Relaxed point defects in Mg7Ru2Rb3F27N6H24 (R-3)

Each is one defect in a periodic cell, named by the atoms that it adds and removes. Nearby atoms may have rearranged, and its site needn't be the most stable one. Unless it was free, the lattice is the bulk crystal's, which may come from another functional.

One F vacancy (F26H24Mg7N6Rb3Ru2, charge -1), loosely relaxed in r2SCAN:
68
Lattice="-4.9953 2.8841 7.0682 -4.9953 -2.8841 -7.0682 0 -5.7681 7.0682" pbc="T T T"
Rb -4.879 -2.866 -3.578
F -4.053 -4.421 -1.379
H -5.709 -5.192 -1.266
F -6.63 -2.934 -1.342
F -4.036 -1.422 -1.289
H -2.585 -2.42 -1.21
H -6.127 -0.896 -0.547
Ru -5.021 -2.869 -0.008
H -3.816 -6.029 0.285
H -8.412 -2.282 0.279
H -4.148 -0.505 0.495
H -5.781 -1.82 0.934
H -3.264 -4.62 1.022
H -7.41 -3.46 0.952
N -3.365 -5.639 1.117
N -8.236 -2.869 1.107
F -8.185 0.046 1.146
F -5.773 -7.202 1.156
F -5.872 -4.414 1.169
F -3.214 -2.903 1.228
F -0.717 -1.425 1.153
N -4.204 -0.049 1.403
H -3.934 -5.827 1.95
H -8.044 -2.263 1.915
H -3.525 -0.553 1.972
Mg -6.606 -5.804 2.358
Mg -1.582 -2.775 2.371
Mg -6.461 0.15 2.356
F -7.342 -1.438 3.329
F -4.874 -5.761 3.462
F -7.393 -4.339 3.518
F -9.896 -2.863 3.482
Rb -4.916 -2.856 3.462
F -2.459 -1.361 3.467
F -7.407 -7.129 3.606
F -2.374 -4.245 3.578
F -5.056 0.113 3.836
Mg -8.229 -2.923 4.608
Mg -3.179 -5.747 4.7
Mg -3.26 0.063 4.68
H -6.841 -6.147 5.09
H -1.704 -3.455 5.071
H -6.058 0.207 5.163
F -1.536 -5.741 5.839
F -4.132 -4.35 5.781
F -6.625 -2.765 5.766
F -3.933 -1.425 5.815
H -5.713 -5.162 5.869
F -9.055 -4.306 5.895
N -1.567 -2.875 5.905
F -4.014 1.483 5.949
N -6.486 -5.829 5.998
H -2.384 -2.259 6.006
N -6.652 0.046 5.992
H -6.739 -0.966 6.127
H -7.244 -5.412 6.548
H -1.474 -3.476 6.732
H -6.228 0.486 6.817
Ru -4.933 -2.813 7.032
Mg -9.932 -5.741 7.066
H -3.814 -4.883 8.346
F -6.065 -4.047 8.281
H -7.435 -3.207 8.288
F -3.252 -2.905 8.31
F -5.721 -1.306 8.297
H -4.072 -0.559 8.346
F -7.399 -4.275 10.592
Rb -4.904 -2.822 10.607

One N vacancy (F27H24Mg7N5Rb3Ru2, charge +1), loosely relaxed in r2SCAN:
68
Lattice="-4.9953 2.8841 7.0682 -4.9953 -2.8841 -7.0682 0 -5.7681 7.0682" pbc="T T T"
Mg -4.963 -2.904 -6.948
Rb -4.964 -2.916 -3.5
H -6.098 -5.013 -1.227
F -6.659 -2.83 -1.23
H -2.556 -2.506 -1.198
F -4.03 -1.466 -1.238
H -6.538 -1.021 -1.135
F -4.153 -4.687 -1.03
H -4.237 -5.887 -0.76
Ru -4.951 -2.938 0.034
H -8.439 -2.306 0.236
H -2.708 -0.233 0.398
H -7.456 -3.449 0.981
H -4.246 -0.522 1.026
N -8.298 -2.871 1.084
F -5.827 -7.201 1.173
F -5.899 -4.381 1.242
F -0.772 -1.477 1.199
F -5.784 -1.362 1.174
N -3.342 -0.055 1.181
F -8.296 0.086 1.183
H -3.313 -5.316 1.331
F -3.25 -2.984 1.269
H -3.164 -6.06 1.421
H -8.168 -2.239 1.878
H -2.925 -0.431 2.043
Mg -6.732 -5.844 2.278
H -4.097 -5.754 2.413
Mg -1.612 -2.882 2.385
Mg -6.654 0.084 2.361
F -4.692 -5.765 3.192
F -7.487 -1.422 3.418
F -7.405 -7.185 3.547
F -7.4 -4.441 3.548
Rb -4.922 -2.81 3.514
F -2.46 -1.38 3.495
F -9.915 -2.894 3.564
F -5.013 0.06 3.591
F -2.394 -4.295 3.652
Mg -8.17 -2.901 4.451
Mg -3.315 0.076 4.678
Mg -3.089 -5.788 4.81
H -1.88 -3.381 5.033
H -7.054 -5.433 5.095
H -6.067 0.128 5.111
F -6.711 -2.847 5.742
F -4.193 -4.461 5.777
F -4.112 -1.36 5.826
N -1.831 -2.84 5.908
F -4.074 1.541 5.92
N -6.617 -5.765 5.96
F -1.55 -5.759 5.989
H -2.732 -2.354 6.037
N -6.621 -0.05 5.958
H -5.688 -5.33 6.053
F -9.166 -4.059 6.052
H -6.7 -1.067 6.089
H -1.641 -3.463 6.7
H -7.189 -5.508 6.773
H -6.159 0.362 6.776
Ru -5.009 -2.89 7.029
H -3.493 -4.812 8.331
F -5.85 -4.337 8.278
F -3.34 -2.979 8.285
F -5.729 -1.376 8.317
H -4.136 -0.577 8.286
F -7.458 -4.298 10.639
Rb -4.975 -2.896 10.578

One N vacancy (F27H24Mg7N5Rb3Ru2, charge -1), loosely relaxed in r2SCAN:
68
Lattice="-4.9953 2.8841 7.0682 -4.9953 -2.8841 -7.0682 0 -5.7681 7.0682" pbc="T T T"
Rb -5.002 -2.877 -3.578
F -4.261 -4.373 -1.323
F -6.696 -2.833 -1.257
H -5.825 -5.192 -1.239
H -2.605 -2.512 -1.231
F -4.083 -1.457 -1.241
H -6.555 -0.988 -1.226
Mg -4.995 -8.624 -0.014
Ru -4.992 -2.899 0.007
H -8.407 -2.283 0.337
H -2.782 -0.18 0.301
H -2.984 -4.682 0.609
H -7.438 -3.478 1.029
H -4.282 -0.443 1.023
F -5.989 -7.288 1.141
F -0.806 -1.464 1.138
F -8.319 -0.053 1.142
N -3.359 -0.008 1.133
F -5.917 -4.377 1.237
N -8.267 -2.885 1.156
F -5.813 -1.363 1.238
F -3.289 -2.755 1.266
H -4.011 -6 1.607
H -3.629 -6.629 1.709
H -8.123 -2.306 1.992
H -2.905 -0.421 1.954
Mg -6.633 -5.833 2.408
Mg -1.648 -2.868 2.372
Mg -6.716 0.027 2.373
Rb -4.985 -2.912 3.502
F -0.02 -2.88 3.538
F -7.546 -1.489 3.468
F -2.5 -1.377 3.485
F -2.534 1.429 3.537
F -7.525 -4.399 3.564
F -2.463 -4.285 3.598
F -5.065 -0.005 3.61
F -7.482 1.383 3.594
F -5.079 -5.786 3.651
Mg -3.32 -5.794 4.629
Mg -8.374 -2.95 4.707
Mg -3.353 0.035 4.679
H -7.099 -5.36 5.088
H -1.795 -3.485 5.113
H -6.12 0.094 5.096
F -6.64 -2.905 5.703
F -4.17 -4.433 5.848
F -4.061 -1.426 5.834
F -1.693 -5.813 5.896
N -6.662 -5.741 5.934
F -9.199 -4.366 5.853
N -1.668 -2.894 5.943
F -4.146 1.429 5.912
H -5.741 -5.298 6.036
H -2.505 -2.308 6.05
N -6.67 -0.047 5.951
H -6.757 -1.054 6.128
H -6.207 0.411 6.747
H -7.248 -5.539 6.752
H -1.538 -3.484 6.776
Ru -4.992 -2.9 7.062
H -7.487 -2.305 7.493
H -3.454 -4.762 8.323
F -5.861 -4.367 8.308
F -3.305 -2.952 8.337
F -5.635 -1.324 8.343
H -4.114 -0.583 8.346
Rb -5.036 -2.901 10.594

One N vacancy (F27H24Mg7N5Rb3Ru2, charge -2, atomic moments summing to 1 μB), loosely relaxed in r2SCAN:
68
Lattice="-4.9953 2.8841 7.0682 -4.9953 -2.8841 -7.0682 0 -5.7681 7.0682" pbc="T T T"
Rb -5.003 -2.861 -3.576
F -5.086 -5.612 -3.354
F -6.677 -2.83 -1.271
F -4.108 -1.504 -1.278
H -5.991 -5.096 -1.151
F -4.14 -4.34 -1.216
H -6.541 -0.975 -1.201
H -2.599 -3.235 -1.03
Ru -4.985 -2.889 0.037
H -2.768 -0.098 0.239
H -8.341 -2.262 0.331
H -4.235 -0.572 0.9
H -2.732 -4.858 0.973
H -7.458 -3.502 1.045
N -3.427 0.045 1.015
F -6.066 -7.294 1.118
H -3.66 -6.508 1.13
F -8.346 -0.06 1.148
H -4.271 -6.098 1.225
N -8.238 -2.85 1.161
F -5.855 -1.397 1.249
F -0.873 -1.349 1.161
F -5.906 -4.362 1.253
F -3.311 -2.73 1.296
H -2.967 -0.175 1.9
H -8.039 -2.26 1.974
Mg -6.683 -5.818 2.386
Mg -1.683 -2.754 2.447
Mg -6.726 0 2.37
F -5.046 -5.844 3.492
F -7.55 -1.477 3.489
F -2.544 -1.307 3.488
F -7.499 1.37 3.527
F -7.563 -4.389 3.551
F -2.448 -4.262 3.603
Rb -5.003 -2.931 3.558
F -5.086 -0.001 3.608
Mg -3.292 -5.864 4.569
Mg -8.412 -2.944 4.736
Mg -3.373 0.067 4.681
H -7.121 -5.37 5.091
H -1.781 -3.456 5.117
H -6.204 -0.015 5.154
F -4.149 -4.605 5.675
F -6.748 -3.041 5.681
F -9.257 -4.391 5.817
F -4.041 -1.374 5.793
F -1.67 -5.865 5.867
N -6.601 -5.721 5.9
H -5.651 -5.297 5.877
F -4.143 1.448 5.909
N -1.749 -2.901 5.98
H -2.656 -2.426 6.1
N -6.582 -0.209 6.085
H -6.14 -1.1 6.462
H -6.357 0.556 6.728
H -7.084 -5.435 6.756
H -1.567 -3.515 6.787
Mg -0.004 -5.743 7.047
Ru -5.065 -2.864 7.05
H -7.065 -2.227 7.821
H -3.746 -4.746 8.068
F -5.92 -4.425 8.316
F -3.295 -2.85 8.355
H -4.14 -0.487 8.387
F -5.511 -1.043 8.612
Rb -5.05 -2.901 10.542
F -2.548 -4.324 10.603

One Mg vacancy (F27H24Mg6N6Rb3Ru2, charge -2), loosely relaxed in r2SCAN:
68
Lattice="-4.9953 2.8841 7.0682 -4.9953 -2.8841 -7.0682 0 -5.7681 7.0682" pbc="T T T"
Rb -4.992 -2.885 -3.783
F -7.489 -1.443 -3.537
H -5.798 -5.313 -1.358
H -2.485 -2.369 -1.356
F -4.217 -4.32 -1.346
F -6.622 -2.838 -1.348
F -4.134 -1.498 -1.344
H -6.688 -0.976 -1.346
H -6.305 -6.298 -0.087
H -1.381 -2.313 -0.087
H -7.297 -0.04 -0.087
Ru -4.999 -2.88 -0.021
N -3.4 -5.912 1.013
H -3.365 -4.886 0.969
H -7.543 -3.299 0.969
N -8.413 -2.754 1.012
H -4.072 -0.477 0.967
N -3.169 0.011 1.012
F -5.996 -4.249 1.25
F -3.312 -3.069 1.249
F -5.673 -1.335 1.249
F -5.915 -6.967 1.286
F -1.001 -1.641 1.29
F -8.065 -0.046 1.288
H -4.164 -6.197 1.631
H -8.275 -1.949 1.63
H -2.539 -0.507 1.629
Mg -6.72 -5.713 2.46
Mg -1.683 -2.966 2.462
Mg -6.577 0.024 2.459
F -5.029 -5.746 3.511
F -7.488 -4.286 3.55
F -2.536 -4.347 3.547
Rb -4.994 -2.885 3.531
F -2.499 -1.485 3.51
F -7.45 -1.425 3.508
F -4.957 -0.025 3.552
Mg -3.408 -5.793 4.601
Mg -8.304 -2.804 4.599
Mg -3.266 -0.056 4.601
H -7.444 -5.266 5.426
H -1.708 -3.825 5.433
H -5.819 0.431 5.433
F -1.917 -5.721 5.772
F -4.314 -4.435 5.809
F -8.985 -4.127 5.773
F -6.673 -2.698 5.811
F -3.99 -1.521 5.81
F -4.071 1.198 5.772
N -6.818 -5.781 6.049
N -1.571 -3.017 6.047
N -6.586 0.144 6.047
H -5.912 -5.298 6.092
H -2.442 -2.473 6.089
H -6.618 -0.882 6.09
H -2.69 -5.725 7.149
H -8.607 -3.456 7.147
Ru -4.983 -2.894 7.077
H -3.681 0.529 7.148
H -3.304 -4.8 8.418
F -5.85 -4.269 8.407
H -7.5 -3.4 8.414
F -3.365 -2.933 8.408
F -5.769 -1.448 8.406
H -4.187 -0.457 8.416
F -7.488 -4.326 10.6
F -4.993 -0.001 10.598
Rb -4.992 -2.885 10.845

One Ru vacancy (F27H24Mg7N6Rb3Ru, charge -2), loosely relaxed in r2SCAN:
68
Lattice="-4.9953 2.8841 7.0682 -4.9953 -2.8841 -7.0682 0 -5.7681 7.0682" pbc="T T T"
Mg -4.998 -2.884 -7.055
Rb -4.998 -2.884 -3.386
F -4.168 -4.542 -1.331
F -6.847 -2.774 -1.327
F -3.979 -1.339 -1.329
H -5.669 -5.089 -1.168
H -2.755 -2.364 -1.167
H -6.569 -1.199 -1.166
H -3.838 -5.876 0.238
H -8.163 -2.395 0.238
H -2.983 -0.38 0.238
N -3.396 -5.574 1.109
H -3.308 -4.525 1.094
H -7.263 -3.53 1.096
N -8.126 -2.928 1.11
H -4.421 -0.6 1.089
N -3.469 -0.151 1.108
F -5.873 -7.273 1.181
F -0.762 -1.446 1.18
F -8.362 0.068 1.18
F -6.016 -4.477 1.301
F -3.11 -2.972 1.299
F -5.868 -1.205 1.3
H -3.988 -5.839 1.903
H -8.06 -2.283 1.904
H -2.946 -0.531 1.903
Mg -6.671 -5.883 2.394
Mg -1.564 -2.834 2.395
Mg -6.759 0.064 2.395
Rb -5.001 -2.887 3.343
F -2.494 -7.139 3.487
F -4.942 -5.804 3.459
F -9.935 -2.924 3.489
F -7.555 -1.472 3.459
F -2.498 -1.375 3.458
F -2.564 1.413 3.489
F -7.486 -4.457 3.626
F -2.389 -4.255 3.628
F -5.116 0.059 3.627
Mg -3.261 -5.718 4.652
Mg -8.319 -2.973 4.651
Mg -3.413 0.039 4.652
H -7.039 -5.506 5.146
H -1.707 -3.342 5.147
H -6.25 0.195 5.145
F -4.215 -4.38 5.763
F -6.684 -2.816 5.764
F -4.095 -1.457 5.76
F -1.64 -5.731 5.898
F -9.142 -4.369 5.898
F -4.212 1.449 5.898
N -6.6 -5.921 5.972
N -1.566 -2.752 5.972
N -6.828 0.022 5.972
H -5.648 -5.55 6.053
H -2.361 -2.111 6.054
H -6.983 -0.987 6.055
H -7.146 -5.676 6.804
H -1.507 -3.346 6.804
H -6.342 0.372 6.803
Ru -4.988 -2.879 7.013
H -3.531 -4.899 8.261
F -5.974 -4.242 8.31
H -7.478 -3.149 8.259
F -3.337 -3.05 8.312
F -5.686 -1.362 8.311
H -3.987 -0.603 8.258
Rb -4.994 -2.882 10.609

One interstitial F atom (F28H24Mg7N6Rb3Ru2, charge -1), relaxed in r2SCAN:
70
Lattice="-4.9953 2.8841 7.0682 -4.9953 -2.8841 -7.0682 0 -5.7681 7.0682" pbc="T T T"
Rb -5.009 -3.031 -3.559
F -4.207 -4.419 -1.274
F -6.717 -2.826 -1.265
H -5.854 -5.213 -1.225
H -2.548 -2.398 -1.214
H -6.526 -0.922 -1.158
F -3.88 -1.518 -1.126
Ru -5.005 -2.891 -0.002
Mg -0.063 -0.006 0.002
H -3.675 -6.309 0.177
H -2.808 -0.138 0.216
H -8.466 -2.343 0.277
H -2.884 -4.874 0.42
N -3.14 -5.755 0.85
H -7.508 -3.519 1.046
H -4.273 -0.372 0.999
F -6.133 -4.306 1.097
N -8.349 -2.911 1.123
N -3.335 0.034 1.085
F -5.812 -7.217 1.205
F -3.266 -2.918 1.224
F -0.825 -1.489 1.162
F -5.829 -1.328 1.218
F -8.375 0.01 1.187
H -3.728 -5.525 1.698
H -8.238 -2.299 1.934
H -2.865 -0.409 1.879
Mg -1.677 -2.885 2.4
Mg -6.736 0.024 2.398
Mg -6.425 -5.831 2.574
F -4.501 -5.118 2.77
F -2.578 -7.201 3.476
Rb -5.005 -2.73 3.507
F -7.551 -1.482 3.453
F -2.522 -1.385 3.465
F -7.448 -4.4 3.615
F -5.103 0.052 3.601
F -2.348 -4.242 3.688
F -5.472 -6.43 4.248
Mg -3.573 -5.79 4.489
Mg -8.353 -2.946 4.634
Mg -3.339 0.072 4.653
H -6.045 0.252 5.105
H -7.234 -5.362 5.244
H -1.843 -3.528 5.16
F -6.694 -2.796 5.733
F -4.228 -4.403 5.774
F -4.088 -1.389 5.819
F -1.668 -5.79 5.928
F -9.206 -4.338 5.865
H -6.717 -1.011 5.932
N -6.622 0.01 5.916
F -4.151 1.454 5.916
N -1.703 -2.899 5.966
N -6.781 -5.714 6.089
H -2.518 -2.285 6.055
H -5.912 -5.187 6.208
H -1.593 -3.438 6.831
H -6.167 0.34 6.772
H -7.39 -5.635 6.907
Ru -4.988 -2.882 7.034
H -7.292 -3.383 8.181
H -3.388 -4.719 8.322
F -5.861 -4.347 8.318
F -3.326 -2.971 8.297
F -5.789 -1.381 8.302
H -4.194 -0.602 8.309
F -2.67 -4.367 10.485
Rb -5.026 -2.886 10.606
F -4.974 -0.036 10.568

One interstitial N atom (F27H24Mg7N7Rb3Ru2, charge +1), loosely relaxed in r2SCAN:
70
Lattice="-4.9953 2.8841 7.0682 -4.9953 -2.8841 -7.0682 0 -5.7681 7.0682" pbc="T T T"
Rb -4.98 -2.938 -3.694
H -5.896 -5.324 -1.478
F -6.571 -2.588 -1.467
H -6.606 -0.858 -1.412
F -4.165 -4.2 -1.328
H -2.495 -2.441 -1.339
F -3.966 -1.434 -1.182
Ru -5.043 -2.83 -0.124
H -3.709 -6.249 0.306
H -8.628 -2.257 0.333
H -2.723 -0.147 0.302
N -6.054 -3.956 0.492
H -3.201 -4.821 1.048
H -7.752 -3.548 0.958
F -5.74 -1.332 1.034
H -4.246 -0.312 0.992
F -5.881 -7.244 1.14
N -3.271 -5.837 1.142
F -3.429 -2.951 1.119
F -0.885 -1.482 1.113
F -8.303 0.008 1.11
N -3.304 0.061 1.121
N -8.49 -2.865 1.153
F -5.409 -4.693 1.924
H -3.855 -6.034 1.956
H -8.236 -2.311 1.978
H -2.893 -0.357 1.961
Mg -1.693 -2.843 2.385
Mg -6.718 0.023 2.371
Mg -6.676 -5.952 2.545
F -7.523 -1.511 3.404
F -2.534 -4.301 3.526
F -0.048 -2.869 3.549
F -2.542 -1.399 3.463
F -7.496 1.419 3.522
F -2.624 1.378 3.503
F -7.52 -4.383 3.609
F -5.075 -0.013 3.553
Rb -4.994 -2.813 3.684
F -5.03 -6.036 3.774
Mg -8.361 -2.909 4.642
Mg -3.295 -5.794 4.662
Mg -3.385 0.045 4.656
H -1.938 -3.607 5.045
H -7.105 -5.139 5.106
H -6.005 0.118 5.054
N -1.731 -2.977 5.83
F -1.662 -5.785 5.868
N -6.672 -5.633 5.894
F -4.144 -4.381 5.884
F -9.208 -4.23 5.914
F -6.751 -2.791 5.871
F -4.01 -1.372 5.9
N -6.593 -0.021 5.883
F -4.138 1.455 5.903
H -5.733 -5.243 6.032
H -2.541 -2.361 5.972
H -6.726 -1.029 6.027
H -7.241 -5.528 6.74
H -1.55 -3.523 6.684
H -6.156 0.406 6.709
Mg -0.017 -5.754 7.029
Ru -4.98 -2.859 7.081
H -3.355 -4.688 8.298
F -5.863 -4.34 8.301
H -7.334 -3.362 8.326
F -3.254 -2.902 8.313
F -5.855 -1.375 8.311
H -4.364 -0.5 8.389
Rb -5.025 -2.874 10.606

One interstitial N atom (F27H24Mg7N7Rb3Ru2, charge -1), loosely relaxed in r2SCAN:
70
Lattice="-4.9953 2.8841 7.0682 -4.9953 -2.8841 -7.0682 0 -5.7681 7.0682" pbc="T T T"
Rb -5.002 -3.002 -3.504
F -2.569 -1.456 -3.515
H -5.771 -5.397 -1.474
F -6.785 -2.493 -1.489
F -4.142 -4.548 -1.447
H -6.615 -0.938 -1.256
H -2.678 -2.521 -1.149
F -3.992 -1.533 -1.029
H -3.618 -6.273 0.118
Ru -5.165 -2.909 0.294
H -8.647 -2.236 0.262
H -2.78 -0.15 0.28
N -6.19 -4.13 0.351
H -2.889 -4.844 0.492
H -7.742 -3.518 0.825
N -3.206 -5.727 0.878
N -8.474 -2.837 1.077
H -4.25 -0.256 1.084
N -3.287 0.099 1.135
F -5.858 -7.234 1.154
F -0.845 -1.451 1.161
F -5.709 -1.05 1.23
F -8.361 0.048 1.164
F -3.245 -2.793 1.257
H -3.958 -5.468 1.589
H -8.166 -2.28 1.881
H -2.825 -0.325 1.941
F -5.021 -4.809 2.236
Mg -1.696 -2.86 2.398
Mg -6.755 0.08 2.404
Mg -6.537 -5.91 2.555
F -7.511 -1.524 3.352
F -2.518 -1.381 3.492
F -7.447 -4.405 3.556
F -2.515 -4.356 3.566
Rb -4.956 -2.717 3.647
F -5.138 0.078 3.645
F -5.202 -6.207 4.046
Mg -8.317 -2.985 4.563
Mg -3.41 0.105 4.642
Mg -3.414 -5.87 4.722
H -1.869 -3.668 4.98
H -6.194 0.249 5.104
H -7.083 -5.235 5.178
N -1.663 -3.015 5.745
F -9.182 -4.388 5.832
F -6.66 -2.841 5.764
H -2.431 -2.34 5.821
F -1.709 -5.816 5.892
F -4.143 -4.399 5.872
F -4.01 -1.378 5.856
N -6.716 -0.036 5.938
F -4.253 1.469 5.906
N -6.694 -5.688 6.006
H -6.749 -1.062 5.962
H -5.764 -5.295 6.161
H -1.583 -3.516 6.635
H -7.296 -5.534 6.817
H -6.25 0.334 6.771
Mg -0.051 -5.757 7.066
Ru -4.955 -2.854 7.06
H -3.285 -4.648 8.307
H -7.402 -3.339 8.336
F -3.248 -2.892 8.316
F -5.832 -1.353 8.281
F -5.896 -4.239 8.359
H -4.344 -0.45 8.369
F -2.689 -4.334 10.476
F -5.004 -0.085 10.506
Rb -5.037 -2.87 10.595

One interstitial N atom (F27H24Mg7N7Rb3Ru2, charge -3), loosely relaxed in r2SCAN:
70
Lattice="-4.9953 2.8841 7.0682 -4.9953 -2.8841 -7.0682 0 -5.7681 7.0682" pbc="T T T"
Rb -4.92 -2.858 -3.72
F -6.569 -2.796 -1.681
F -4.027 -4.291 -1.624
F -3.995 -1.432 -1.336
H -2.65 -2.377 -1.225
H -6.458 -1.248 -1.204
H -6.254 -5.037 -0.665
H -7.153 -0.13 -0.164
Ru -5.352 -3.66 -0.05
H -8.674 -2.215 0.11
H -3.767 -5.956 0.237
H -2.875 -0.401 0.191
H -7.192 -3.088 0.502
N -8.199 -2.74 0.839
F -5.802 -7.342 1.057
N -3.294 -5.666 1.098
H -3.167 -4.636 1.063
F -0.67 -1.455 1.095
N -3.277 -0.095 1.077
F -8.267 0.074 1.112
F -2.991 -2.889 1.226
H -4.238 -0.501 1.171
N -5.788 -4.357 1.408
F -5.63 -1.112 1.416
H -8.042 -2.172 1.671
H -2.717 -0.481 1.839
H -3.917 -5.869 1.892
Mg -1.524 -2.855 2.358
Mg -6.681 0.062 2.411
Mg -6.836 -5.547 2.657
F -8.297 -4.173 2.833
F -7.458 -1.509 3.346
F -4.846 -5.922 3.414
Rb -4.828 -2.776 3.436
F -2.476 -1.332 3.379
F -2.463 -4.356 3.484
F -5.053 0.104 3.648
F -0.16 -2.805 3.653
F -6.686 -4.418 4.35
Mg -8.252 -3.02 4.497
Mg -3.312 -5.766 4.628
Mg -3.316 0.059 4.583
H -1.353 -3.334 5.017
H -6.117 0.268 5.143
H -6.553 -5.36 5.404
H -2.785 -2.837 5.745
F -1.621 -5.855 5.829
F -4.211 -4.422 5.777
F -9.106 -4.331 5.808
F -4.084 -1.355 5.758
F -4.119 1.519 5.791
N -1.816 -3.095 5.887
F -6.749 -2.564 5.934
N -6.715 0.06 5.944
H -6.835 -0.964 6.012
N -6.436 -6.043 6.192
H -5.527 -5.896 6.609
H -1.745 -3.825 6.588
H -6.285 0.42 6.799
Mg -9.939 -5.724 6.983
Ru -4.964 -2.852 7.019
H -3.266 -4.83 8.188
H -7.394 -3.274 8.246
F -3.258 -3.176 8.19
H -3.748 -0.665 8.203
F -5.905 -4.246 8.298
F -5.675 -1.37 8.302
F -7.467 -4.322 10.56
F -2.6 -4.239 10.557
Rb -5.103 -2.9 10.583

One interstitial N atom (F27H24Mg7N7Rb3Ru2, charge -2, atomic moments summing to 0.9 μB), loosely relaxed in r2SCAN:
70
Lattice="-4.9953 2.8841 7.0682 -4.9953 -2.8841 -7.0682 0 -5.7681 7.0682" pbc="T T T"
Rb -5.006 -2.861 -3.656
F -3.901 -4.305 -1.62
F -6.684 -2.975 -1.418
H -2.561 -2.394 -1.314
F -4.016 -1.503 -1.345
H -6.435 -1.283 -1.123
H -5.929 -5.094 -0.774
H -7.203 -0.13 -0.194
Ru -5.005 -3.362 -0.05
H -8.489 -2.184 0.086
H -3.74 -6.165 0.187
H -2.833 -0.311 0.197
H -7.418 -3.305 0.865
N -8.32 -2.749 0.915
F -5.807 -7.291 1.038
H -3.142 -4.806 0.978
N -3.316 -5.815 1.053
F -0.797 -1.469 1.089
H -4.243 -0.471 1.142
N -3.285 -0.053 1.076
F -8.321 0.045 1.125
N -5.955 -4.092 1.197
F -3.183 -3.072 1.16
F -5.631 -1.113 1.407
H -3.954 -5.973 1.849
H -8.228 -2.169 1.75
H -2.738 -0.424 1.853
Mg -1.627 -2.883 2.338
Mg -6.703 0.041 2.415
Mg -6.793 -5.493 2.553
F -8.293 -4.169 2.825
F -4.841 -5.878 3.327
F -7.474 -1.531 3.321
F -2.517 -1.346 3.356
F -7.503 -7.124 3.524
F -2.478 -4.32 3.505
Rb -4.876 -2.791 3.486
F -0.202 -2.798 3.618
F -5.041 0.099 3.649
F -6.676 -4.47 4.324
Mg -8.223 -3.052 4.472
Mg -3.329 -5.77 4.616
Mg -3.313 0.068 4.594
H -1.323 -3.247 5.027
H -6.024 0.228 5.106
H -6.582 -5.431 5.355
F -1.651 -5.812 5.831
F -4.133 -4.409 5.796
F -9.132 -4.32 5.81
F -4.039 -1.396 5.771
F -4.116 1.512 5.811
N -1.628 -2.926 5.948
F -6.707 -2.601 5.923
H -2.547 -2.475 5.902
N -6.641 0.04 5.901
H -6.772 -0.984 5.981
N -6.459 -6.059 6.191
H -5.576 -5.831 6.632
H -1.635 -3.672 6.651
H -6.225 0.42 6.756
Ru -4.955 -2.874 7.029
H -4.101 -0.512 8.134
H -3.297 -4.787 8.203
F -3.228 -3.169 8.194
F -5.923 -4.26 8.303
H -7.418 -3.422 8.253
F -5.739 -1.368 8.278
F -7.491 -4.334 10.565
Rb -5.097 -2.903 10.575
Mg -4.979 -2.858 14.056

One interstitial Rb atom (F27H24Mg7N6Rb4Ru2, charge +1), loosely relaxed in r2SCAN:
70
Lattice="-4.9953 2.8841 7.0682 -4.9953 -2.8841 -7.0682 0 -5.7681 7.0682" pbc="T T T"
F -2.632 -1.588 -3.552
Rb -5.077 -3.029 -3.44
H -2.441 -2.461 -1.513
F -6.764 -3.027 -1.2
F -4.131 -1.627 -1.164
H -6.609 -1.198 -1.227
H -5.975 -5.347 -1.11
F -4.342 -4.569 -1.119
H -3.212 -3.936 -0.085
Ru -5.164 -2.975 0.131
Mg -0.191 -0.232 0.052
H -2.966 -0.36 0.36
N -2.361 -3.981 0.5
H -1.91 -3.061 0.547
H -8.459 -2.441 0.461
H -7.441 -3.601 1.122
H -4.441 -0.496 1.133
F -6.048 -7.483 1.247
F -1.014 -1.724 1.217
F -6.025 -1.465 1.218
F -8.505 -0.254 1.216
N -3.495 -0.113 1.199
Rb -3.691 -6.275 1.255
F -5.98 -4.536 1.347
N -8.283 -3.037 1.272
H -2.661 -4.213 1.441
F -3.722 -2.609 1.619
H -3.061 -0.539 2.018
H -8.137 -2.456 2.102
Mg -6.835 -0.158 2.37
Mg -6.776 -5.981 2.52
Mg -1.676 -2.866 2.717
F -2.587 -4.458 3.49
F -5.046 -0.156 3.469
F -5.097 -5.962 3.599
F -7.628 -1.622 3.591
F -7.62 -4.555 3.669
Rb -5.184 -3.059 3.702
F -0.091 -2.996 3.741
F -2.551 -1.501 3.685
F -2.599 1.289 3.65
H -6.087 0.129 4.567
Mg -3.435 -5.93 4.712
Mg -8.464 -3.15 4.788
Mg -3.404 -0.12 4.76
H -7.197 -5.564 5.131
H -1.824 -3.718 5.257
H -6.664 -1.085 5.475
N -6.54 -0.071 5.471
F -1.812 -5.973 5.922
F -4.318 -4.581 5.87
F -6.813 -3.075 5.926
F -4.161 -1.573 5.937
N -6.762 -5.96 5.97
F -9.319 -4.562 5.969
N -1.805 -3.066 6.041
H -2.66 -2.491 6.036
F -4.28 1.216 6.013
H -5.865 -5.485 6.126
H -5.849 0.244 6.159
H -7.378 -5.833 6.777
H -1.743 -3.605 6.912
Ru -5.017 -3.082 7.175
H -6.677 -1.812 7.249
H -3.513 -4.862 8.367
F -6.025 -4.489 8.353
F -3.333 -3.141 8.368
H -4.097 -0.779 8.493
F -5.402 -1.622 8.665
Rb -5.075 -3.115 10.747
